Relaxed point defects in LaInO3 (Pnma)

Each is one defect in a periodic cell, named by the atoms that it adds and removes. Nearby atoms may have rearranged, and its site needn't be the most stable one. Unless it was free, the lattice is the bulk crystal's, which may come from another functional.

One interstitial Zn atom (In16La16O48Zn), relaxed in r2SCAN with the lattice free:
81
Lattice="0.0356 0.0748 -11.5039 -6 -8.2405 -5.6795 -0.0758 16.5094 11.3957" pbc="T T T"
La -5.639 -6.024 -14.384
O -4.978 -3.376 -13.274
La -3.362 -1.926 -11.644
O -5.763 -1.937 -10.85
O -4.233 -4.524 -10.354
O -4.142 0.539 -10.43
O -1.139 0.637 -9.775
O -2.702 -2.004 -9.314
La -5.417 2.043 -8.843
La -5.762 -6.097 -8.686
In -2.904 0.048 -8.676
In -3.032 -4.034 -8.603
O -3.154 2.131 -8.037
O -4.888 -3.513 -7.599
O -4.799 -0.341 -7.544
O -4.775 4.693 -7.487
O -1.783 -0.467 -6.921
O -1.851 4.695 -6.904
O -0.298 2.121 -6.439
La -3.388 -1.977 -5.956
La -3.379 6.228 -5.905
In -0.033 4.226 -5.813
In -6.032 8.35 -5.762
La -2.657 2.127 -5.687
In -6.017 4.199 -5.728
O -5.766 -1.947 -5.102
O -5.694 6.302 -5.056
O -4.213 -4.374 -4.952
O -4.311 0.654 -4.673
O -4.24 3.669 -4.667
O -4.254 9.014 -4.566
O -1.263 0.61 -4.094
O -1.239 3.71 -4.082
O -1.236 8.858 -4.01
O -2.779 -1.897 -3.646
O -2.782 6.239 -3.594
Zn -3.78 -3.508 -3.287
In -3.036 0.08 -2.929
La -5.682 2.102 -2.914
In -3.043 4.179 -2.945
La -0.386 6.296 -2.873
In -3.092 8.253 -2.867
In -2.244 11.53 -2.429
O -3.269 2.115 -2.277
O -4.896 -0.362 -1.786
O -4.879 4.546 -1.814
O -4.855 7.554 -1.715
O -3.583 9.957 -1.72
O -1.876 4.615 -1.201
O -1.797 7.645 -1.196
O -1.858 -0.432 -1.138
O -1.731 13.124 -1.066
O -0.589 10.464 -0.983
O -0.275 2.085 -0.704
In -0.083 4.223 -0.123
La -3.39 6.165 -0.133
In -0.076 8.347 -0.126
La -2.618 2.064 0.024
In -5.995 4.155 -0.028
La -2.786 10.27 0.404
O -5.788 6.215 0.639
O -4.061 3.671 1.01
O -4.387 8.764 1.215
O -1.148 3.731 1.715
O -1.272 8.774 1.704
O -1.218 11.914 1.732
O -2.832 6.243 2.203
In -3.003 4.152 2.828
La -0.486 6.349 2.87
In -3.169 8.261 2.915
La -0.379 14.397 2.873
O -3.386 10.376 3.416
O -4.907 7.711 4.04
O -1.918 7.805 4.592
O -1.9 12.879 4.565
O -0.366 10.33 5.068
In -0.07 16.523 5.613
In -0.099 8.272 5.692
La -2.773 10.43 5.768
O -0.786 11.959 7.535
La -0.439 14.369 8.611
